Relaxed surfaces of ZrZnPd6 (P4/mmm)

Miller indices refer to the conventional cell with roughly a = 4.0 Å, c = 7.9 Å. A slab's termination, or an adsorbate's site, needn't be the most stable one. Unless it was free, the lattice is the bulk crystal's, which may come from another functional.

A (112) slab (30 Pd, 5 Zn and 5 Zr atoms), relaxed in r2SCAN:
40
Lattice="5.6041 0 0 0 9.5964 0 0 0 24.15" pbc="T T F"
Pd 1.411 3.89 7.491
Pd 4.194 3.89 7.491
Pd 2.802 6.307 7.481
Pd 0 1.489 7.599
Zn 2.802 1.492 7.649
Pd 1.396 8.725 7.602
Pd 4.208 8.725 7.602
Zr 0 6.346 7.657
Zr 2.802 4.675 9.748
Pd 1.401 2.249 9.797
Pd 4.203 2.249 9.797
Pd 0 4.666 9.772
Pd 1.399 7.092 9.821
Pd 4.205 7.092 9.821
Zn 0 9.463 9.796
Pd 2.802 9.466 9.845
Pd 1.4 0.628 12.068
Pd 4.204 0.628 12.068
Zr 0 3.051 12.075
Pd 2.802 3.051 12.075
Pd 1.4 5.474 12.082
Pd 4.204 5.474 12.082
Pd 0 7.849 12.075
Zn 2.802 7.849 12.075
Pd 2.802 6.233 14.305
Pd 1.399 8.606 14.329
Pd 4.205 8.606 14.329
Pd 0 1.436 14.378
Zr 2.802 1.427 14.402
Pd 1.401 3.853 14.353
Pd 4.203 3.853 14.353
Zn 0 6.236 14.354
Zn 2.802 4.61 16.501
Pd 1.396 6.973 16.548
Pd 4.208 6.973 16.548
Zr 0 9.353 16.493
Pd 0 4.613 16.551
Pd 1.411 2.212 16.659
Pd 4.194 2.212 16.659
Pd 2.802 9.392 16.669

A (001) slab (12 Pd, 2 Zn and 2 Zr atoms), relaxed in r2SCAN with the first 8 atoms held:
16
Lattice="3.9627 0 0 0 3.9627 0 0 0 28.6766" pbc="T T F"
Zr 0 0 11.395
Pd 1.981 1.981 11.395
Pd 1.981 0 13.387
Pd 0 1.981 13.387
Zn 0 0 15.29
Pd 1.981 1.981 15.29
Pd 1.981 0 17.193
Pd 0 1.981 17.193
Pd 1.981 1.981 7.478
Zn 0 0 7.577
Pd 1.981 0 9.398
Pd 0 1.981 9.398
Zr 0 0 19.171
Pd 1.981 1.981 19.207
Pd 1.981 0 21.126
Pd 0 1.981 21.126

A (312) slab (54 Pd, 9 Zn and 9 Zr atoms), relaxed in r2SCAN:
72
Lattice="9.5964 0 0 3.051 10.6859 0 0 0 24.5702" pbc="T T F"
Pd 9.607 1.481 7.588
Pd 5.395 4.178 7.615
Pd 7.012 9.567 7.57
Zn 4.858 1.45 7.749
Pd 10.463 4.16 7.659
Zr 6.319 6.767 7.702
Pd 11.213 6.791 7.713
Pd 11.916 9.438 7.707
Pd 2.51 2.19 8.608
Pd 7.94 4.877 8.569
Pd 4.002 7.512 8.625
Pd 8.721 7.561 8.586
Pd 7.146 2.21 8.731
Zr 4.665 10.279 8.721
Pd 9.47 10.261 8.724
Zn 3.156 4.885 8.75
Pd 4.068 0.285 9.941
Pd 8.776 0.287 9.936
Zr 9.603 2.942 9.901
Pd 5.528 5.595 9.925
Pd 10.333 5.649 9.916
Pd 6.336 8.296 9.878
Zn 11.11 8.294 9.924
Pd 4.795 2.937 9.954
Zr 7.965 6.334 11.03
Pd 1.641 1.021 11.087
Zn 6.44 1.024 11.106
Pd 2.426 3.691 11.088
Pd 7.187 3.67 11.103
Pd 3.151 6.359 11.079
Pd 3.901 9.02 11.067
Pd 8.755 9.028 11.085
Pd 4.06 1.747 12.302
Pd 8.809 1.717 12.31
Zn 4.798 4.409 12.285
Pd 9.596 4.409 12.285
Pd 5.537 7.07 12.269
Pd 10.384 7.1 12.261
Zr 6.324 9.751 12.285
Pd 11.122 9.751 12.285
Zr 1.631 2.483 13.54
Pd 6.445 2.458 13.491
Pd 2.409 5.147 13.468
Pd 7.171 5.126 13.482
Zn 3.156 7.793 13.465
Pd 7.955 7.796 13.484
Pd 3.892 10.475 13.485
Pd 8.746 10.483 13.503
Zn 8.083 0.523 14.646
Pd 4.068 3.222 14.645
Pd 4.802 5.88 14.616
Pd 5.528 8.532 14.629
Pd 10.417 8.53 14.635
Pd 3.26 0.521 14.692
Pd 8.86 3.168 14.655
Zr 9.59 5.875 14.669
Zn 6.44 3.932 15.82
Pd 2.45 6.607 15.839
Pd 3.178 9.242 15.846
Zr 7.983 9.224 15.849
Pd 5.594 1.305 15.945
Pd 0.876 1.256 15.984
Pd 1.656 3.94 16.002
Pd 7.086 6.627 15.962
Zn 4.739 7.368 16.821
Zr 3.277 2.05 16.868
Pd 7.98 2.026 16.858
Pd 8.73 4.657 16.911
Pd 10.327 10.065 16.863
Pd 4.202 4.639 16.955
Pd 9.586 7.336 16.983
Pd 5.635 9.936 17

A (100) slab (18 Pd, 3 Zn and 3 Zr atoms), relaxed in r2SCAN with the first 8 atoms held:
24
Lattice="3.9627 0 0 0 7.79 0 0 0 24.9068" pbc="T T F"
Zr 0 0 11.463
Pd 1.981 1.992 11.463
Zn 0 3.895 11.463
Pd 1.981 5.798 11.463
Pd 1.981 0 13.444
Pd 0 1.992 13.444
Pd 1.981 3.895 13.444
Pd 0 5.798 13.444
Pd 1.981 1.961 7.489
Pd 1.981 5.829 7.489
Zr 0 0 7.594
Zn 0 3.895 7.666
Pd 1.981 0 9.432
Pd 0 1.96 9.451
Pd 1.981 3.895 9.469
Pd 0 5.83 9.451
Pd 1.981 1.972 15.408
Zn 0 3.895 15.427
Pd 1.981 5.818 15.408
Zr 0 0 15.469
Pd 0 2.013 17.326
Pd 1.981 3.895 17.285
Pd 0 5.777 17.326
Pd 1.981 0 17.397

A (223) slab (54 Pd, 9 Zn and 9 Zr atoms), relaxed in r2SCAN with the first 28 atoms held:
72
Lattice="5.6041 0 0 2.8021 17.7031 0 0 0 25.7679" pbc="T T F"
Pd 2.802 10.284 10.87
Zn 5.604 10.284 10.87
Pd 1.401 7.943 11.199
Pd 4.203 7.943 11.199
Zr 2.802 5.525 11.486
Pd 5.604 5.525 11.486
Pd 1.401 3.107 11.774
Pd 4.203 3.107 11.774
Pd 2.802 0.767 12.103
Zn 5.604 0.767 12.103
Pd 4.203 16.13 12.432
Pd 7.005 16.13 12.432
Pd 2.802 13.712 12.719
Zr 5.604 13.712 12.719
Pd 4.203 11.294 13.007
Pd 7.005 11.294 13.007
Zn 2.802 8.953 13.336
Pd 5.604 8.953 13.336
Pd 1.401 6.613 13.665
Pd 4.203 6.613 13.665
Pd 2.802 4.195 13.952
Zr 5.604 4.195 13.952
Pd 1.401 1.777 14.24
Pd 4.203 1.777 14.24
Pd 2.802 17.139 14.569
Zn 5.604 17.139 14.569
Pd 4.203 14.799 14.898
Pd 7.005 14.799 14.898
Pd 1.433 1.007 7.603
Pd 4.171 1.007 7.603
Pd 2.802 16.345 7.752
Zr 5.604 16.415 7.94
Pd 4.195 13.964 8.074
Pd 7.013 13.964 8.074
Zn 2.802 11.613 8.517
Pd 5.604 11.599 8.485
Pd 4.213 9.257 8.767
Pd 6.996 9.257 8.767
Pd 2.802 6.855 8.997
Zr 5.604 6.907 9.156
Pd 1.408 4.482 9.304
Pd 4.197 4.482 9.304
Zn 2.802 2.12 9.62
Pd 5.604 2.123 9.677
Pd 4.198 17.455 9.991
Pd 7.011 17.455 9.991
Zr 2.802 15.039 10.207
Pd 5.604 15.032 10.246
Pd 4.202 12.64 10.562
Pd 7.006 12.64 10.562
Zr 2.802 12.394 15.225
Pd 5.604 12.401 15.196
Pd 4.203 9.991 15.463
Pd 7.006 9.991 15.463
Pd 2.802 7.619 15.766
Zn 5.604 7.636 15.804
Pd 1.417 5.209 16.163
Pd 4.187 5.209 16.163
Zr 2.802 2.837 16.313
Pd 5.604 2.856 16.437
Pd 1.412 0.462 16.662
Pd 4.193 0.462 16.662
Zn 2.802 15.827 16.933
Pd 5.604 15.833 16.98
Pd 4.194 13.469 17.371
Pd 7.014 13.469 17.371
Zr 5.604 11.033 17.518
Pd 2.802 11.088 17.686
Pd 1.399 8.708 17.888
Pd 4.205 8.708 17.888
Zn 2.802 6.394 18.054
Pd 5.604 6.388 18.109

A (113) slab (72 Pd, 12 Zn and 12 Zr atoms), relaxed in r2SCAN:
96
Lattice="5.6041 0 0 0 22.9214 0 0 0 26.4276" pbc="T T F"
Pd 2.802 2.522 7.674
Zn 0 2.682 7.719
Pd 1.402 4.964 7.969
Pd 4.202 4.964 7.969
Pd 1.39 16.556 7.997
Pd 4.214 16.556 7.997
Pd 0 7.324 8.412
Pd 2.802 18.866 8.409
Zr 2.802 7.343 8.603
Zr 0 18.854 8.612
Pd 1.403 9.677 8.998
Pd 4.201 9.677 8.998
Pd 1.389 21.188 9
Pd 4.216 21.188 9
Pd 0 0.619 9.286
Zn 2.802 0.567 9.379
Zn 0 11.994 9.525
Pd 2.802 11.971 9.486
Pd 1.38 14.337 9.81
Pd 4.224 14.337 9.81
Pd 1.405 2.928 9.925
Pd 4.199 2.928 9.925
Zr 0 5.307 10.331
Pd 0 16.722 10.341
Zr 2.802 16.769 10.332
Pd 2.802 5.299 10.365
Pd 1.399 7.662 10.872
Pd 4.205 7.662 10.872
Pd 1.404 19.133 10.865
Pd 4.2 19.133 10.865
Pd 0 9.989 11.345
Zn 2.802 9.981 11.303
Zn 0 21.482 11.276
Pd 2.802 21.462 11.322
Pd 1.392 0.856 11.717
Pd 4.212 0.856 11.717
Pd 1.401 12.327 11.79
Pd 4.203 12.327 11.79
Zr 0 14.675 12.223
Pd 2.802 14.702 12.224
Zr 2.802 3.247 12.324
Pd 0 3.257 12.299
Pd 1.403 5.625 12.781
Pd 4.201 5.625 12.781
Pd 1.398 17.066 12.751
Pd 4.206 17.066 12.751
Zn 0 7.952 13.217
Pd 2.802 7.954 13.221
Pd 0 19.392 13.207
Zn 2.802 19.394 13.21
Pd 1.399 21.721 13.646
Pd 4.205 21.721 13.646
Pd 1.404 10.279 13.677
Pd 4.2 10.279 13.677
Zr 0 1.177 14.104
Pd 2.802 1.168 14.128
Pd 0 12.644 14.204
Zr 2.802 12.67 14.205
Pd 1.401 15.018 14.638
Pd 4.203 15.018 14.638
Pd 1.41 3.568 14.71
Pd 4.194 3.568 14.71
Pd 0 5.884 15.105
Zn 0 17.365 15.124
Pd 2.802 17.357 15.082
Zn 2.802 5.863 15.152
Pd 1.398 8.212 15.563
Pd 4.207 8.212 15.563
Pd 1.403 19.684 15.556
Pd 4.201 19.684 15.556
Zr 0 10.577 16.095
Pd 2.802 10.624 16.086
Pd 0 22.046 16.062
Zr 2.802 22.039 16.096
Pd 1.397 1.496 16.502
Pd 4.207 1.496 16.502
Pd 1.422 13.008 16.617
Pd 4.182 13.008 16.617
Pd 0 15.374 16.942
Zn 2.802 15.352 16.902
Zn 0 3.858 17.048
Pd 2.802 3.805 17.142
Pd 1.414 6.158 17.427
Pd 4.191 6.158 17.427
Pd 1.399 17.669 17.43
Pd 4.205 17.669 17.43
Zr 2.802 8.492 17.815
Zr 0 20.003 17.824
Pd 0 8.48 18.019
Pd 2.802 20.022 18.015
Pd 1.412 10.789 18.43
Pd 4.192 10.789 18.43
Pd 1.4 22.381 18.458
Pd 4.204 22.381 18.458
Zn 2.802 1.742 18.708
Pd 0 1.902 18.754

A (213) slab (84 Pd, 14 Zn and 14 Zr atoms), relaxed in r2SCAN with the first 44 atoms held:
112
Lattice="9.5964 0 0 3.2727 17.417 0 0 0 25.2961" pbc="T T F"
Zn 1.747 5.081 10.818
Pd 6.545 5.081 10.818
Zn 3.384 13.79 10.818
Pd 8.182 13.79 10.818
Pd 4.111 3.736 11.209
Pd 8.98 3.722 11.159
Pd 5.747 12.444 11.209
Pd 10.617 12.431 11.159
Pd 1.747 2.376 11.55
Zr 6.545 2.376 11.55
Pd 3.384 11.085 11.55
Zr 8.182 11.085 11.55
Pd 4.111 1.031 11.941
Pd 8.98 1.017 11.891
Pd 5.747 9.739 11.941
Pd 10.617 9.726 11.891
Zn 3.384 8.38 12.282
Pd 8.182 8.38 12.282
Zn 5.02 17.089 12.282
Pd 9.818 17.089 12.282
Pd 10.617 7.021 12.623
Pd 12.253 15.73 12.623
Pd 5.747 7.035 12.673
Pd 7.383 15.743 12.673
Pd 3.384 5.675 13.014
Zr 8.182 5.675 13.014
Pd 5.02 14.384 13.014
Zr 9.818 14.384 13.014
Pd 1.02 4.316 13.355
Pd 5.747 4.33 13.405
Pd 2.657 13.025 13.355
Pd 7.383 13.038 13.405
Zn 3.384 2.971 13.746
Pd 8.182 2.971 13.746
Zn 5.02 11.679 13.746
Pd 9.818 11.679 13.746
Pd 1.02 1.611 14.087
Pd 5.747 1.625 14.137
Pd 2.657 10.32 14.087
Pd 7.383 10.333 14.137
Pd 3.384 0.266 14.478
Zr 8.182 0.266 14.478
Pd 5.02 8.974 14.478
Zr 9.818 8.974 14.478
Pd 7.448 8.434 7.653
Pd 9.084 17.143 7.653
Pd 4.916 7.12 7.957
Pd 6.553 15.829 7.957
Zn 9.673 7.109 8.117
Zn 11.309 15.818 8.117
Pd 7.319 5.791 8.257
Pd 8.956 14.5 8.257
Pd 2.459 5.836 8.385
Pd 4.096 14.544 8.385
Pd 9.717 4.479 8.687
Pd 11.353 13.187 8.687
Zr 4.875 4.526 8.763
Zr 6.511 13.235 8.763
Pd 7.305 3.126 8.963
Pd 2.501 3.162 9.04
Pd 8.942 11.834 8.963
Pd 4.138 11.871 9.04
Pd 4.906 1.797 9.296
Pd 6.543 10.505 9.296
Zn 9.727 1.82 9.426
Zn 11.363 10.528 9.426
Pd 7.386 0.493 9.682
Pd 9.022 9.202 9.682
Pd 2.482 0.471 9.754
Pd 4.119 9.179 9.754
Pd 1.759 7.878 10.013
Pd 3.395 16.586 10.013
Zr 6.543 7.8 10.073
Zr 8.179 16.508 10.073
Pd 8.976 6.432 10.475
Pd 4.103 6.47 10.495
Pd 10.612 15.14 10.475
Pd 5.74 15.179 10.495
Pd 2.65 7.604 14.798
Pd 7.394 7.619 14.81
Pd 4.287 16.313 14.798
Pd 9.03 16.327 14.81
Pd 9.809 6.247 15.199
Pd 11.445 14.955 15.199
Zn 4.99 6.225 15.274
Zn 6.626 14.933 15.274
Pd 2.639 4.925 15.636
Pd 7.367 4.905 15.612
Pd 4.275 13.634 15.636
Pd 9.003 13.613 15.612
Pd 4.973 3.536 15.9
Zr 9.815 3.534 15.899
Pd 6.609 12.244 15.9
Zr 11.451 12.242 15.899
Pd 2.617 2.216 16.248
Pd 4.254 10.925 16.248
Pd 7.394 2.192 16.324
Pd 9.031 10.901 16.324
Zn 4.989 0.87 16.57
Zn 6.626 9.579 16.57
Pd 0.212 0.866 16.699
Pd 1.848 9.575 16.699
Pd 4.21 8.153 16.964
Pd 9.066 8.228 17.034
Pd 5.847 16.862 16.964
Pd 10.702 16.937 17.034
Zr 1.856 6.897 17.193
Pd 6.614 7.003 17.24
Zr 3.493 15.605 17.193
Pd 8.251 15.711 17.24
Pd 9.104 5.53 17.683
Pd 10.741 14.239 17.683

A (223) slab (54 Pd, 9 Zn and 9 Zr atoms), relaxed in r2SCAN with the first 28 atoms held:
72
Lattice="5.6041 0 0 2.8021 17.7031 0 0 0 25.8097" pbc="T T F"
Pd 4.203 9.274 10.912
Pd 7.005 9.274 10.912
Pd 2.802 6.856 11.199
Zr 5.604 6.856 11.199
Pd 1.401 4.438 11.486
Pd 4.203 4.438 11.486
Zn 2.802 2.097 11.816
Pd 5.604 2.097 11.816
Pd 4.203 17.46 12.145
Pd 7.005 17.46 12.145
Zr 2.802 15.042 12.432
Pd 5.604 15.042 12.432
Pd 4.203 12.624 12.719
Pd 7.005 12.624 12.719
Pd 2.802 10.284 13.049
Zn 5.604 10.284 13.049
Pd 1.401 7.943 13.378
Pd 4.203 7.943 13.378
Zr 2.802 5.525 13.665
Pd 5.604 5.525 13.665
Pd 1.401 3.107 13.952
Pd 4.203 3.107 13.952
Pd 2.802 0.767 14.282
Zn 5.604 0.767 14.282
Pd 4.203 16.13 14.611
Pd 7.005 16.13 14.611
Pd 2.802 13.712 14.898
Zr 5.604 13.712 14.898
Pd 5.604 17.686 7.545
Zr 2.802 17.625 7.71
Pd 4.211 15.309 7.788
Pd 6.997 15.309 7.788
Pd 2.802 12.937 8.201
Zn 5.604 12.93 8.245
Pd 4.195 10.587 8.484
Pd 7.013 10.587 8.484
Pd 5.604 8.183 8.708
Zr 2.802 8.236 8.871
Pd 1.39 5.803 9.033
Pd 4.214 5.803 9.033
Pd 2.802 3.438 9.371
Zn 5.604 3.446 9.41
Pd 1.385 1.154 9.604
Pd 4.219 1.154 9.604
Zr 5.604 16.391 9.948
Pd 2.802 16.394 9.975
Pd 4.203 13.985 10.275
Pd 7.005 13.985 10.275
Zn 2.802 11.605 10.564
Pd 5.604 11.627 10.599
Pd 4.202 11.314 15.182
Pd 7.006 11.314 15.182
Zn 2.802 8.983 15.52
Pd 5.604 8.96 15.493
Pd 1.408 6.597 15.79
Pd 4.196 6.597 15.79
Zr 5.604 4.182 16.142
Pd 2.802 4.15 16.167
Pd 1.39 1.77 16.378
Pd 4.215 1.77 16.378
Pd 2.802 17.148 16.695
Zn 5.604 17.149 16.653
Pd 4.213 14.782 17.067
Pd 6.995 14.782 17.067
Zr 2.802 12.357 17.235
Pd 5.604 12.41 17.386
Pd 4.2 10.017 17.61
Pd 7.008 10.017 17.61
Zn 5.604 7.63 17.84
Pd 2.802 7.713 17.865
Pd 1.368 5.374 18.186
Pd 4.236 5.374 18.186

A (113) slab (36 Pd, 6 Zn and 6 Zr atoms), relaxed in r2SCAN with the first 20 atoms held:
48
Lattice="5.6041 0 0 2.8021 11.4607 0 0 0 25.9838" pbc="T T F"
Pd 4.203 7.676 10.865
Pd 7.005 7.676 10.865
Zn 2.802 9.998 11.309
Pd 5.604 9.998 11.309
Pd 1.401 0.858 11.753
Pd 4.203 0.858 11.753
Zr 2.802 3.24 12.261
Pd 5.604 3.24 12.261
Pd 1.401 5.621 12.77
Pd 4.203 5.621 12.77
Pd 2.802 7.942 13.214
Zn 5.604 7.942 13.214
Pd 4.203 10.264 13.658
Pd 7.005 10.264 13.658
Pd 2.802 1.184 14.166
Zr 5.604 1.184 14.166
Pd 1.401 3.566 14.675
Pd 4.203 3.566 14.675
Zn 2.802 5.887 15.118
Pd 5.604 5.887 15.118
Pd 2.802 2.503 7.659
Zn 5.604 2.649 7.714
Pd 1.402 4.956 7.962
Pd 4.202 4.956 7.962
Pd 5.604 7.327 8.41
Zr 2.802 7.352 8.594
Pd 4.188 9.689 8.986
Pd 7.021 9.689 8.986
Pd 5.604 0.585 9.325
Zn 2.802 0.548 9.396
Pd 1.404 2.909 9.905
Pd 4.201 2.909 9.905
Pd 2.802 5.3 10.348
Zr 5.604 5.309 10.32
Pd 4.207 8.217 15.556
Pd 7.002 8.217 15.556
Pd 2.802 10.62 16.067
Zr 5.604 10.582 16.078
Pd 1.379 1.533 16.598
Pd 4.225 1.533 16.598
Zn 5.604 3.869 16.938
Pd 2.802 3.887 16.976
Pd 4.197 6.178 17.434
Pd 7.011 6.178 17.434
Zr 2.802 8.508 17.808
Pd 5.604 8.497 18.015
Pd 4.193 10.801 18.418
Pd 7.015 10.801 18.418

A (214) slab (48 Pd, 8 Zn and 8 Zr atoms), relaxed in r2SCAN with the first 24 atoms held:
64
Lattice="8.8609 0 0 3.5444 10.5325 0 0 0 24.8898" pbc="T T F"
Pd 6.203 2.486 10.807
Pd 7.089 5.087 10.836
Pd 7.975 7.753 10.807
Pd 8.861 10.418 10.777
Pd 7.975 0.482 11.432
Zn 8.861 3.083 11.462
Pd 9.747 5.683 11.492
Zr 10.633 8.349 11.462
Pd 1.772 1.079 12.088
Pd 2.658 3.679 12.117
Pd 3.544 6.28 12.147
Pd 4.43 8.945 12.117
Pd 4.43 1.675 12.743
Zn 5.317 4.276 12.773
Pd 6.203 6.876 12.802
Zr 7.089 9.542 12.773
Pd 7.089 2.271 13.398
Pd 7.975 4.872 13.428
Pd 9.747 10.138 13.428
Pd 8.861 7.472 13.458
Zr 8.861 0.202 14.083
Pd 9.747 2.868 14.054
Zn 10.633 5.468 14.083
Pd 11.519 8.069 14.113
Pd 4.439 7.399 7.571
Pd 2.696 2.155 7.688
Zr 3.632 4.693 7.76
Zn 5.405 10.061 7.758
Pd 6.22 5.374 8.15
Pd 4.44 0.129 8.246
Pd 5.327 2.739 8.248
Pd 7.096 8.019 8.167
Pd 9.75 8.602 8.815
Zn 7.07 0.71 8.919
Pd 7.979 3.339 8.885
Zr 8.819 5.953 8.96
Pd 0.805 1.289 9.436
Pd 2.613 6.554 9.406
Pd 3.495 9.227 9.413
Pd 1.734 3.935 9.469
Zr 5.32 7.165 10.116
Zn 3.547 1.907 10.156
Pd 4.422 4.511 10.207
Pd 6.197 9.826 10.168
Pd 2.668 0.782 14.738
Pd 3.566 3.441 14.695
Pd 4.451 6.051 14.679
Pd 5.329 8.671 14.71
Zr 5.338 1.406 15.395
Pd 6.237 4.037 15.366
Pd 8.005 9.25 15.429
Zn 7.129 6.639 15.454
Pd 8.886 4.618 16.01
Pd 9.778 7.223 16.017
Pd 7.979 1.986 16.077
Pd 10.657 9.867 16.07
Zr 1.825 2.612 16.552
Pd 2.647 5.228 16.6
Zn 3.564 7.804 16.616
Pd 4.4 10.472 16.701
Pd 5.267 5.869 17.172
Pd 6.11 8.404 17.202
Pd 3.509 0.545 17.308
Pd 4.403 3.184 17.294

A (111) slab (48 Pd, 8 Zn and 8 Zr atoms), relaxed in r2SCAN:
64
Lattice="5.6041 0 0 0 16.5573 0 0 0 25.5467" pbc="T T F"
Zn 0 3.583 7.722
Pd 2.802 3.59 7.663
Pd 1.404 1.326 8.224
Pd 4.2 1.326 8.224
Pd 1.368 9.682 8.336
Pd 4.236 9.682 8.336
Pd 0 15.549 8.746
Pd 2.802 7.362 8.804
Zr 2.802 15.609 8.925
Zr 0 7.417 8.957
Pd 1.381 5.063 9.398
Pd 4.224 5.063 9.398
Pd 1.397 13.242 9.417
Pd 4.208 13.242 9.417
Zn 2.802 2.709 10.122
Pd 0 2.723 10.162
Zn 0 11.015 10.195
Pd 2.802 11.027 10.25
Pd 1.401 0.398 10.788
Pd 4.203 0.398 10.788
Pd 1.403 8.74 10.873
Pd 4.201 8.74 10.873
Zr 2.802 6.395 11.415
Zr 0 14.607 11.365
Pd 2.802 14.607 11.429
Pd 0 6.382 11.455
Pd 1.404 4.064 12.078
Pd 4.2 4.064 12.078
Pd 1.394 12.325 12.148
Pd 4.21 12.325 12.148
Zn 0 1.773 12.715
Pd 2.802 1.768 12.708
Pd 0 10.047 12.839
Zn 2.802 10.043 12.832
Pd 1.408 16.047 13.399
Pd 4.196 16.047 13.399
Pd 1.398 7.752 13.469
Pd 4.206 7.752 13.469
Zr 0 5.42 14.132
Pd 2.802 5.433 14.092
Pd 0 13.766 14.118
Zr 2.802 13.766 14.181
Pd 1.399 3.075 14.674
Pd 4.205 3.075 14.674
Pd 1.401 11.417 14.758
Pd 4.203 11.417 14.758
Pd 0 0.788 15.296
Zn 2.802 0.8 15.352
Zn 0 9.106 15.425
Pd 2.802 9.092 15.384
Pd 1.422 6.753 16.149
Pd 4.183 6.753 16.149
Pd 1.406 15.13 16.13
Pd 4.199 15.13 16.13
Zr 2.802 4.398 16.59
Zr 0 12.763 16.622
Pd 0 4.454 16.742
Pd 2.802 12.824 16.8
Pd 1.434 2.133 17.211
Pd 4.17 2.133 17.211
Pd 1.398 10.489 17.323
Pd 4.206 10.489 17.323
Zn 2.802 8.232 17.824
Pd 0 8.226 17.883

A (212) slab (42 Pd, 7 Zn and 7 Zr atoms), relaxed in r2SCAN with the first 24 atoms held:
56
Lattice="8.74 0 0 -1.7967 8.6768 0 0 0 25.5214" pbc="T T F"
Pd 3.371 0.698 10.726
Zr 5.147 2.875 10.744
Zn -0.122 7.214 10.744
Pd 6.922 5.053 10.763
Pd 2.473 3.227 11.533
Pd 0.777 1.066 11.551
Pd 4.248 5.404 11.551
Pd 6.023 7.581 11.569
Pd 1.575 5.755 12.339
Pd 6.922 1.433 12.376
Zn -0.122 3.594 12.357
Zr 3.35 7.933 12.357
Pd 0.676 8.284 13.146
Pd 4.248 1.785 13.164
Pd 6.023 3.962 13.182
Pd -1.02 6.123 13.164
Pd 1.575 2.136 13.952
Zr 3.35 4.313 13.971
Pd 5.125 6.491 13.989
Zn 6.822 8.652 13.971
Pd 6.023 0.342 14.795
Pd 7.72 2.503 14.777
Pd 0.676 4.664 14.759
Pd 2.452 6.842 14.777
Pd 0.015 3.54 7.649
Pd 3.426 7.885 7.601
Zr 6.977 1.471 7.737
Zn 1.595 5.851 7.763
Pd 4.337 1.796 8.308
Pd 6.06 3.952 8.296
Pd -0.96 6.159 8.399
Pd 0.755 8.3 8.392
Pd 3.378 4.321 9.017
Pd 8.688 0.012 9.066
Zn 1.684 2.117 9.127
Zr 5.154 6.457 9.157
Pd 6.058 0.329 9.939
Pd 7.822 2.51 9.98
Pd 0.791 4.675 9.966
Pd 2.497 6.843 9.964
Pd 5.081 2.896 15.546
Pd -0.244 7.231 15.534
Zr 3.333 0.7 15.588
Zn 6.83 5.029 15.569
Pd 0.661 1.076 16.374
Pd 5.904 7.63 16.396
Pd 2.461 3.243 16.467
Pd 4.21 5.41 16.457
Zn 6.823 1.414 17.093
Zr 1.502 5.782 17.066
Pd -0.164 3.583 17.152
Pd 3.298 7.902 17.207
Pd 6.015 3.856 17.819
Pd -1.085 6.056 17.83
Pd 4.312 1.727 17.883
Pd 0.661 8.248 17.931
